Relaxed structures: amorphous La0.6Si0.4O1.46N0.16 on GaN

The learned potential PET-MAD made the insulator by melting and quenching. DFT then relaxed each cell, the stacks only partly.

A periodic stack with two interfaces, and hydrogen caps where the channel is cut (Ga120H18La24N128O65Si16), relaxed in r2SCAN:
371
Lattice="9.5674 5.5237 0 -9.5674 5.5237 0 0 0 46.9164" pbc="T T T"
Ga 0.066 5.531 0.011
Ga 6.362 5.524 0.02
Ga -1.606 2.722 0.141
Ga 1.591 2.809 0.079
Ga -9.543 5.514 0.109
Ga -4.823 8.258 0.085
Ga -1.593 8.291 0.071
Ga 1.569 8.311 0.112
N -1.548 4.591 0.614
N -4.793 4.662 0.562
N -3.188 7.347 0.592
N 3.176 7.381 0.609
N 0.039 1.829 0.672
N 3.147 1.86 0.717
N -7.958 4.63 0.681
N 1.652 4.625 0.668
N 4.823 4.575 0.668
N 7.983 4.62 0.68
N -0.008 7.353 0.684
N 6.32 7.365 0.667
Ga -4.784 4.612 2.536
Ga 0.011 1.841 2.629
Ga 3.182 1.84 2.628
Ga -7.964 4.611 2.622
Ga -1.591 4.611 2.578
Ga 1.607 4.611 2.602
Ga 4.787 4.602 2.602
Ga 7.968 4.606 2.618
Ga -3.192 7.354 2.571
Ga 0 7.359 2.618
Ga 3.195 7.365 2.568
Ga 6.357 7.363 2.6
N 0 0 3.237
N -4.784 2.762 3.237
N -1.595 2.762 3.237
N 1.595 2.762 3.237
N 4.784 2.762 3.237
N -6.378 5.524 3.237
N -3.189 5.524 3.237
N 0 5.524 3.237
N 3.189 5.524 3.237
N 6.378 5.524 3.237
N -1.595 8.286 3.237
N 1.595 8.286 3.237
Ga 0 0 5.194
Ga -4.784 2.762 5.194
Ga -1.595 2.762 5.194
Ga 1.595 2.762 5.194
Ga 4.784 2.762 5.194
Ga -6.378 5.524 5.194
Ga -3.189 5.524 5.194
Ga 0 5.524 5.194
Ga 3.189 5.524 5.194
Ga 6.378 5.524 5.194
Ga -1.595 8.286 5.194
Ga 1.595 8.286 5.194
N -3.189 1.841 5.835
N 0 1.841 5.835
N 3.189 1.841 5.835
N -7.973 4.603 5.835
N -4.784 4.603 5.835
N -1.595 4.603 5.835
N 1.595 4.603 5.835
N 4.784 4.603 5.835
N 7.973 4.603 5.835
N -3.189 7.365 5.835
N 0 7.365 5.835
N 3.189 7.365 5.835
Ga -3.189 1.841 7.791
Ga 0 1.841 7.791
Ga 3.189 1.841 7.791
Ga -7.973 4.603 7.791
Ga -4.784 4.603 7.791
Ga -1.595 4.603 7.791
Ga 1.595 4.603 7.791
Ga 4.784 4.603 7.791
Ga 7.973 4.603 7.791
Ga -3.189 7.365 7.791
Ga 0 7.365 7.791
Ga 3.189 7.365 7.791
N 0 0 8.432
N -4.784 2.762 8.432
N -1.595 2.762 8.432
N 1.595 2.762 8.432
N 4.784 2.762 8.432
N -6.378 5.524 8.432
N -3.189 5.524 8.432
N 0 5.524 8.432
N 3.189 5.524 8.432
N 6.378 5.524 8.432
N -1.595 8.286 8.432
N 1.595 8.286 8.432
Ga 0 0 10.389
Ga -4.784 2.762 10.389
Ga -1.595 2.762 10.389
Ga 1.595 2.762 10.389
Ga 4.784 2.762 10.389
Ga -6.378 5.524 10.389
Ga -3.189 5.524 10.389
Ga 0 5.524 10.389
Ga 3.189 5.524 10.389
Ga 6.378 5.524 10.389
Ga -1.595 8.286 10.389
Ga 1.595 8.286 10.389
N -3.189 1.841 11.029
N 0 1.841 11.029
N 3.189 1.841 11.029
N -7.973 4.603 11.029
N -4.784 4.603 11.029
N -1.595 4.603 11.029
N 1.595 4.603 11.029
N 4.784 4.603 11.029
N 7.973 4.603 11.029
N -3.189 7.365 11.029
N 0 7.365 11.029
N 3.189 7.365 11.029
H -3.189 1.841 12.049
H 0 1.841 12.049
H 3.189 1.841 12.049
H -7.973 4.603 12.049
H -1.595 4.603 12.049
H 4.784 4.603 12.049
H -3.189 7.365 12.049
H 0 7.365 12.049
H 3.189 7.365 12.049
H -3.189 1.841 16.009
H 0 1.841 16.009
H 3.189 1.841 16.009
H -7.973 4.603 16.009
H -1.595 4.603 16.009
H 4.784 4.603 16.009
H -3.189 7.365 16.009
H 0 7.365 16.009
H 3.189 7.365 16.009
N -3.189 1.841 17.029
N 0 1.841 17.029
N 3.189 1.841 17.029
N -7.973 4.603 17.029
N -4.784 4.603 17.029
N -1.595 4.603 17.029
N 1.595 4.603 17.029
N 4.784 4.603 17.029
N 7.973 4.603 17.029
N -3.189 7.365 17.029
N 0 7.365 17.029
N 3.189 7.365 17.029
Ga 0 0 17.669
Ga -4.784 2.762 17.669
Ga -1.595 2.762 17.669
Ga 1.595 2.762 17.669
Ga 4.784 2.762 17.669
Ga -6.378 5.524 17.669
Ga -3.189 5.524 17.669
Ga 0 5.524 17.669
Ga 3.189 5.524 17.669
Ga 6.378 5.524 17.669
Ga -1.595 8.286 17.669
Ga 1.595 8.286 17.669
N 0 0 19.626
N -4.784 2.762 19.626
N -1.595 2.762 19.626
N 1.595 2.762 19.626
N 4.784 2.762 19.626
N -6.378 5.524 19.626
N -3.189 5.524 19.626
N 0 5.524 19.626
N 3.189 5.524 19.626
N 6.378 5.524 19.626
N -1.595 8.286 19.626
N 1.595 8.286 19.626
Ga -3.189 1.841 20.266
Ga 0 1.841 20.266
Ga 3.189 1.841 20.266
Ga -7.973 4.603 20.266
Ga -4.784 4.603 20.266
Ga -1.595 4.603 20.266
Ga 1.595 4.603 20.266
Ga 4.784 4.603 20.266
Ga 7.973 4.603 20.266
Ga -3.189 7.365 20.266
Ga 0 7.365 20.266
Ga 3.189 7.365 20.266
N -3.189 1.841 22.223
N 0 1.841 22.223
N 3.189 1.841 22.223
N -7.973 4.603 22.223
N -4.784 4.603 22.223
N -1.595 4.603 22.223
N 1.595 4.603 22.223
N 4.784 4.603 22.223
N 7.973 4.603 22.223
N -3.189 7.365 22.223
N 0 7.365 22.223
N 3.189 7.365 22.223
Ga 0 0 22.863
Ga -4.784 2.762 22.863
Ga -1.595 2.762 22.863
Ga 1.595 2.762 22.863
Ga 4.784 2.762 22.863
Ga -6.378 5.524 22.863
Ga -3.189 5.524 22.863
Ga 0 5.524 22.863
Ga 3.189 5.524 22.863
Ga 6.378 5.524 22.863
Ga -1.595 8.286 22.863
Ga 1.595 8.286 22.863
N 0 0 24.82
N -4.784 2.762 24.82
N -1.595 2.762 24.82
N 1.595 2.762 24.82
N 4.784 2.762 24.82
N -6.378 5.524 24.82
N -3.189 5.524 24.82
N 0 5.524 24.82
N 3.189 5.524 24.82
N 6.378 5.524 24.82
N -1.595 8.286 24.82
N 1.595 8.286 24.82
Ga -3.168 1.84 25.431
Ga -4.785 4.63 25.449
Ga 4.777 4.595 25.43
Ga -3.193 7.373 25.431
Ga 3.167 7.359 25.426
Ga -1.582 10.126 25.422
Ga 0.001 1.84 25.506
Ga 3.183 1.844 25.507
Ga -1.601 4.592 25.476
Ga 1.594 4.601 25.527
Ga 0.002 7.361 25.467
Ga 1.591 10.123 25.496
N 4.775 4.591 27.334
N -3.187 7.379 27.345
N -1.584 10.117 27.326
N -4.772 4.626 27.448
N -1.654 4.555 27.411
N -0.015 7.346 27.414
N 3.172 7.385 27.367
N 6.377 7.362 27.403
N 1.596 10.098 27.43
N -0.016 1.834 27.45
N 1.598 4.631 27.526
N -6.388 7.357 27.459
Ga 4.773 8.285 27.726
Ga 6.366 5.489 27.898
Ga -1.595 8.292 27.91
Ga -3.175 5.58 28.031
Ga 4.792 2.787 28.07
Ga -6.41 5.505 28.126
Ga -0.101 5.504 28.078
Ga 3.277 5.558 28.065
Ga 1.566 8.266 28.127
Ga 0.006 11.02 28.117
Ga -1.597 2.73 28.173
Ga 1.569 2.744 28.154
O 6.57 5.373 29.7
O 3.664 5.823 29.829
O -6.357 5.341 29.944
O -0.444 5.422 29.867
O -3.1 6.01 29.873
O 1.64 7.932 29.906
N -4.539 8.316 29.912
O -1.826 8.454 29.9
N -0.21 10.762 29.94
O 1.538 2.619 29.991
O -1.734 2.657 30
Si 7.877 4.606 30.329
Si -3.178 7.557 30.484
La 1.539 5.613 30.881
La -6.176 7.378 31.152
La -2.091 4.433 31.435
La -0.186 1.528 31.532
La 2.615 9.212 31.5
La 5.133 6.064 31.62
O -4.739 2.843 31.887
O 7.517 4.798 31.889
O -3.137 7.431 32.103
O 3.107 4.109 32.184
N 0.349 4.102 32.553
O -8.508 5.318 32.817
O 2.204 6.944 32.829
O -2.131 1.868 33.058
O -5.984 5.537 33.12
Si 1.873 3.734 33.196
O 2.241 2.122 33.559
O -2.67 4.853 33.672
La -1.807 9.07 33.812
Si -7.428 5.905 33.902
O 4.441 6.226 33.981
Si 2.834 6.285 34.194
La -4.286 3.051 34.33
La -4.212 6.556 34.413
Si -1.487 1.605 34.547
O 2.141 4.746 34.515
O -0.079 2.338 34.716
O -0.644 7.38 34.742
La -0.553 5.008 34.789
O 8.126 5.553 35.007
O -3.482 8.757 35.345
N -7.564 5.496 35.508
O 2.467 7.164 35.508
O -2.514 2.295 35.62
O -4.574 4.854 35.716
La 0.731 8.955 36.141
O -5.595 7.689 36.245
La 1.554 2.29 36.463
Si 5.103 3.243 36.67
O 0.149 4.339 36.895
O 4.693 4.744 37.092
La 7.094 6.1 37.272
La -5.959 5.06 37.522
O -1.159 9.167 37.596
O 4.987 7.904 37.654
La 2.946 6.411 37.799
O -0.146 1.121 37.866
O -3.612 8.034 37.915
N 1.904 8.508 38.07
Si -2.302 8.739 38.648
O -3.55 4.772 38.707
N -7.064 6.831 38.678
Si -3.877 3.187 38.875
La -0.769 4.37 38.914
Si 0.911 1.152 39.185
O -2.527 2.375 39.268
N 6.743 4.708 39.317
O 1.267 5.397 39.479
O -1.782 7.614 39.733
La 0.696 8.475 40.006
N 0.301 2.5 40.12
O -5.016 3.231 40.084
O -9.066 5.299 40.078
O 4.367 6.111 40.103
Si 5.452 4.826 40.382
O 4.544 3.51 40.644
La -3.928 6.675 40.628
La -1.435 0.87 40.837
La 2.126 3.665 40.872
Si 4.069 7.503 40.996
O 2.507 7.609 41.364
O 6.125 5.25 41.789
O -2.834 5.131 41.914
O 4.843 7.554 42.408
O -3.271 7.782 42.566
O 3.142 2.238 42.923
O -0.013 8.735 42.941
O 2.038 4.923 43.024
O -1.601 1.183 43.071
O -0.459 4.073 43.339
La -1.575 6.534 43.345
La 5.096 4.003 43.392
La -3.014 3.408 43.515
La 2.899 7.263 43.851
Si 0.926 4.38 44.07
Si 2.949 1.982 44.474
Si -0.046 9.137 44.471
Si 7.97 6.255 44.572
O -4.87 2.908 45.009
O 1.641 3.041 45.003
O -2.807 5.371 44.988
O -0.273 10.78 44.992
O 6.661 5.416 45.076
O 0.586 5.606 45.136
O 3.688 5.552 45.107
O -6.922 6.07 45.143
O 4.317 2.576 45.206
O -1.322 8.355 45.153
O 1.338 8.66 45.201
O -1.541 2.164 45.322
Ga -4.806 2.801 46.811
Ga -3.15 5.503 46.765
Ga 3.262 5.516 46.858
Ga -6.412 5.584 46.87

A periodic stack with two interfaces, and hydrogen caps where the channel is cut (Ga120H18La24N128O65Si16), relaxed in r2SCAN:
371
Lattice="9.5674 5.5237 0 -9.5674 5.5237 0 0 0 46.5962" pbc="T T T"
Ga 1.55 2.681 0.046
Ga -3.194 5.538 0.029
Ga 6.37 5.522 0.037
Ga 9.502 5.513 0.003
Ga -6.33 5.538 0.111
Ga 1.59 8.312 0.171
N -3.188 1.855 0.622
N -7.978 4.631 0.618
N -1.595 4.626 0.625
N 1.53 4.561 0.626
N 4.734 4.624 0.582
N -3.219 7.385 0.602
N -0.015 7.41 0.645
N 3.188 7.368 0.581
N -0.061 1.802 0.702
N 3.191 1.859 0.651
N -4.758 4.595 0.727
N -1.624 10.106 0.71
Ga -3.183 1.844 2.579
Ga -0.013 1.836 2.612
Ga 3.196 1.855 2.591
Ga -7.978 4.618 2.61
Ga -4.774 4.6 2.63
Ga -1.596 4.603 2.583
Ga 1.585 4.594 2.579
Ga 4.777 4.6 2.553
Ga -3.2 7.372 2.564
Ga -0.014 7.37 2.613
Ga 3.201 7.359 2.588
Ga -1.598 10.123 2.613
N 0 0 3.237
N -4.784 2.762 3.237
N -1.595 2.762 3.237
N 1.595 2.762 3.237
N 4.784 2.762 3.237
N -6.378 5.524 3.237
N -3.189 5.524 3.237
N 0 5.524 3.237
N 3.189 5.524 3.237
N 6.378 5.524 3.237
N -1.595 8.286 3.237
N 1.595 8.286 3.237
Ga 0 0 5.194
Ga -4.784 2.762 5.194
Ga -1.595 2.762 5.194
Ga 1.595 2.762 5.194
Ga 4.784 2.762 5.194
Ga -6.378 5.524 5.194
Ga -3.189 5.524 5.194
Ga 0 5.524 5.194
Ga 3.189 5.524 5.194
Ga 6.378 5.524 5.194
Ga -1.595 8.286 5.194
Ga 1.595 8.286 5.194
N -3.189 1.841 5.835
N 0 1.841 5.835
N 3.189 1.841 5.835
N -7.973 4.603 5.835
N -4.784 4.603 5.835
N -1.595 4.603 5.835
N 1.595 4.603 5.835
N 4.784 4.603 5.835
N 7.973 4.603 5.835
N -3.189 7.365 5.835
N 0 7.365 5.835
N 3.189 7.365 5.835
Ga -3.189 1.841 7.792
Ga 0 1.841 7.792
Ga 3.189 1.841 7.792
Ga -7.973 4.603 7.792
Ga -4.784 4.603 7.792
Ga -1.595 4.603 7.792
Ga 1.595 4.603 7.792
Ga 4.784 4.603 7.792
Ga 7.973 4.603 7.792
Ga -3.189 7.365 7.792
Ga 0 7.365 7.792
Ga 3.189 7.365 7.792
N 0 0 8.432
N -4.784 2.762 8.432
N -1.595 2.762 8.432
N 1.595 2.762 8.432
N 4.784 2.762 8.432
N -6.378 5.524 8.432
N -3.189 5.524 8.432
N 0 5.524 8.432
N 3.189 5.524 8.432
N 6.378 5.524 8.432
N -1.595 8.286 8.432
N 1.595 8.286 8.432
Ga 0 0 10.389
Ga -4.784 2.762 10.389
Ga -1.595 2.762 10.389
Ga 1.595 2.762 10.389
Ga 4.784 2.762 10.389
Ga -6.378 5.524 10.389
Ga -3.189 5.524 10.389
Ga 0 5.524 10.389
Ga 3.189 5.524 10.389
Ga 6.378 5.524 10.389
Ga -1.595 8.286 10.389
Ga 1.595 8.286 10.389
N -3.189 1.841 11.029
N 0 1.841 11.029
N 3.189 1.841 11.029
N -7.973 4.603 11.029
N -4.784 4.603 11.029
N -1.595 4.603 11.029
N 1.595 4.603 11.029
N 4.784 4.603 11.029
N 7.973 4.603 11.029
N -3.189 7.365 11.029
N 0 7.365 11.029
N 3.189 7.365 11.029
H -3.189 1.841 12.049
H 0 1.841 12.049
H 3.189 1.841 12.049
H -7.973 4.603 12.049
H -1.595 4.603 12.049
H 4.784 4.603 12.049
H -3.189 7.365 12.049
H 0 7.365 12.049
H 3.189 7.365 12.049
H -3.189 1.841 16.009
H 0 1.841 16.009
H 3.189 1.841 16.009
H -7.973 4.603 16.009
H -1.595 4.603 16.009
H 4.784 4.603 16.009
H -3.189 7.365 16.009
H 0 7.365 16.009
H 3.189 7.365 16.009
N -3.189 1.841 17.029
N 0 1.841 17.029
N 3.189 1.841 17.029
N -7.973 4.603 17.029
N -4.784 4.603 17.029
N -1.595 4.603 17.029
N 1.595 4.603 17.029
N 4.784 4.603 17.029
N 7.973 4.603 17.029
N -3.189 7.365 17.029
N 0 7.365 17.029
N 3.189 7.365 17.029
Ga 0 0 17.669
Ga -4.784 2.762 17.669
Ga -1.595 2.762 17.669
Ga 1.595 2.762 17.669
Ga 4.784 2.762 17.669
Ga -6.378 5.524 17.669
Ga -3.189 5.524 17.669
Ga 0 5.524 17.669
Ga 3.189 5.524 17.669
Ga 6.378 5.524 17.669
Ga -1.595 8.286 17.669
Ga 1.595 8.286 17.669
N 0 0 19.626
N -4.784 2.762 19.626
N -1.595 2.762 19.626
N 1.595 2.762 19.626
N 4.784 2.762 19.626
N -6.378 5.524 19.626
N -3.189 5.524 19.626
N 0 5.524 19.626
N 3.189 5.524 19.626
N 6.378 5.524 19.626
N -1.595 8.286 19.626
N 1.595 8.286 19.626
Ga -3.189 1.841 20.266
Ga 0 1.841 20.266
Ga 3.189 1.841 20.266
Ga -7.973 4.603 20.266
Ga -4.784 4.603 20.266
Ga -1.595 4.603 20.266
Ga 1.595 4.603 20.266
Ga 4.784 4.603 20.266
Ga 7.973 4.603 20.266
Ga -3.189 7.365 20.266
Ga 0 7.365 20.266
Ga 3.189 7.365 20.266
N -3.189 1.841 22.223
N 0 1.841 22.223
N 3.189 1.841 22.223
N -7.973 4.603 22.223
N -4.784 4.603 22.223
N -1.595 4.603 22.223
N 1.595 4.603 22.223
N 4.784 4.603 22.223
N 7.973 4.603 22.223
N -3.189 7.365 22.223
N 0 7.365 22.223
N 3.189 7.365 22.223
Ga 0 0 22.863
Ga -4.784 2.762 22.863
Ga -1.595 2.762 22.863
Ga 1.595 2.762 22.863
Ga 4.784 2.762 22.863
Ga -6.378 5.524 22.863
Ga -3.189 5.524 22.863
Ga 0 5.524 22.863
Ga 3.189 5.524 22.863
Ga 6.378 5.524 22.863
Ga -1.595 8.286 22.863
Ga 1.595 8.286 22.863
N 0 0 24.82
N -4.784 2.762 24.82
N -1.595 2.762 24.82
N 1.595 2.762 24.82
N 4.784 2.762 24.82
N -6.378 5.524 24.82
N -3.189 5.524 24.82
N 0 5.524 24.82
N 3.189 5.524 24.82
N 6.378 5.524 24.82
N -1.595 8.286 24.82
N 1.595 8.286 24.82
Ga -3.203 7.343 25.394
Ga 6.387 7.357 25.404
Ga 0.01 1.838 25.454
Ga 3.211 1.861 25.521
Ga -7.966 4.599 25.501
Ga -4.774 4.644 25.504
Ga -1.59 4.607 25.472
Ga 1.6 4.599 25.457
Ga 4.789 4.591 25.457
Ga 7.981 4.623 25.458
Ga 3.16 7.348 25.486
Ga -0.014 7.38 25.521
N -3.209 7.208 27.247
N 6.361 7.372 27.343
N 0.032 1.833 27.382
N -7.936 4.586 27.444
N -1.507 4.552 27.404
N 1.642 4.619 27.381
N 4.847 4.579 27.366
N 7.992 4.689 27.415
N 3.27 1.921 27.481
N -4.742 4.636 27.546
N 3.153 7.331 27.536
N -0.088 7.436 27.531
Ga 4.768 8.293 27.763
Ga -1.582 2.712 27.949
Ga -1.862 8.371 27.923
Ga 1.62 2.806 28.043
Ga 0.066 5.525 28.039
Ga 6.36 5.529 28.044
Ga 3.269 5.4 28.111
Ga -9.517 5.537 28.086
Ga -2.997 5.511 28.241
Ga -6.386 5.591 28.172
Ga -4.561 8.294 28.153
Ga 1.548 8.323 28.242
N -3.07 8.553 29.541
O -1.865 2.492 29.794
O 0.393 5.57 29.846
O 6.075 5.977 29.822
O 0.265 0.179 29.921
O 1.247 2.693 29.878
O 3.474 5 29.882
N -6.604 5.901 30.003
N -2.485 5.532 30.081
O 1.415 8.255 30.122
Si 1.508 1.168 30.428
La -1.101 7.469 30.588
Si 6.683 7.16 30.724
La -0.745 4.065 31.22
La -4.551 5.873 31.21
O -4.129 2.588 31.272
La 2.332 6.221 31.273
La 5.753 4.183 31.592
O 7.362 6.557 32.046
O 1.434 1.164 32.06
La 1.609 9.795 32.095
O -4.828 7.816 32.32
O -1.663 8.795 32.286
O 0.606 5.352 32.48
N -5.727 4.224 32.737
Si -4.361 3.273 32.8
O 3.872 5.3 33.005
N -2.874 4.044 33.24
O 1.329 8.218 33.826
La 2.996 1.857 33.857
O 4.98 7.567 33.936
La -1.943 1.509 34.317
Si 4.486 5.982 34.352
La -0.961 8.466 34.464
Si -2.698 5.05 34.601
O -1.378 6.007 34.607
O 1.015 2.803 34.785
La 1.069 5.157 34.811
O 5.914 5.349 34.778
O -7.313 5.486 34.923
O -4.067 5.922 34.989
O 8.734 5.255 35.059
La 3.079 8.965 35.392
O 3.328 6.11 35.474
O 3.983 2.425 36.026
O -2.33 4.137 35.969
O -2.864 7.945 36.128
Si -4.238 7.063 36.26
La 0.81 1.017 36.47
O -0.082 8.237 36.735
O -1.791 1.751 36.871
O 0.646 5.188 36.978
La 7.082 4.63 37.077
O -4.254 2.787 37.2
Si -2.68 3.082 37.206
La -1.345 6.149 37.461
O 2.116 9.561 37.544
O -4.242 6.255 37.643
La 3.16 4.335 37.85
Si 0.618 9.09 37.933
O -0.274 10.452 38.178
N 5.286 5.041 38.292
O 1.559 1.658 38.497
O -2.14 3.816 38.591
O -2.012 8.347 39.144
La -6.065 6.233 39.318
La 4.899 7.125 39.289
O 0.559 8.102 39.273
O 3.789 3.029 39.734
O 2.936 5.891 39.749
N -1.161 5.941 39.943
Si -0.869 7.589 40.033
La -0.183 1.002 40.111
O -5.161 4.198 40.117
Si -1.492 4.291 40.135
O -0.131 3.412 40.312
La 5.97 3.983 40.537
O 6.884 6.324 40.508
O -7.937 5.326 40.897
La 2.208 4.142 41.188
Si -4.281 3.908 41.431
N -2.601 4.054 41.427
La 2.076 8.225 41.422
O -0.696 8.039 41.563
O 4.791 7.888 41.77
O 4.425 4.342 42.365
O -3.766 7.656 42.372
O 3.099 2.144 42.527
O 1.454 6.192 42.464
O 7.704 4.79 42.633
O -0.202 1.713 42.68
O -4.866 4.823 42.696
La -1.898 6.456 42.811
La 6.737 7.004 42.77
Si 4.469 2.848 43.062
La -7.761 5.707 43.212
O 0.742 4.062 43.407
O 1.922 9.014 43.362
Si 0.077 2.675 43.935
Si 1.276 5.555 43.911
Si -1.662 10.033 44.184
Si -4.682 4.636 44.29
O -1.334 2.869 44.737
O 4.591 2.852 44.679
O -1.761 8.48 44.719
O -4.529 3.085 44.772
O -3.33 5.449 44.768
O 6.7 5.467 44.839
O 2.621 5.559 44.785
O -0.032 6.036 44.783
O -0.252 10.657 44.806
O 1.241 2.084 44.923
O -5.988 5.374 44.922
Ga 4.753 2.779 46.458
Ga 3.114 5.491 46.527
Ga -4.759 2.785 46.584
Ga -1.588 2.773 46.575
Ga -0.025 5.567 46.591
Ga -1.633 8.308 46.566
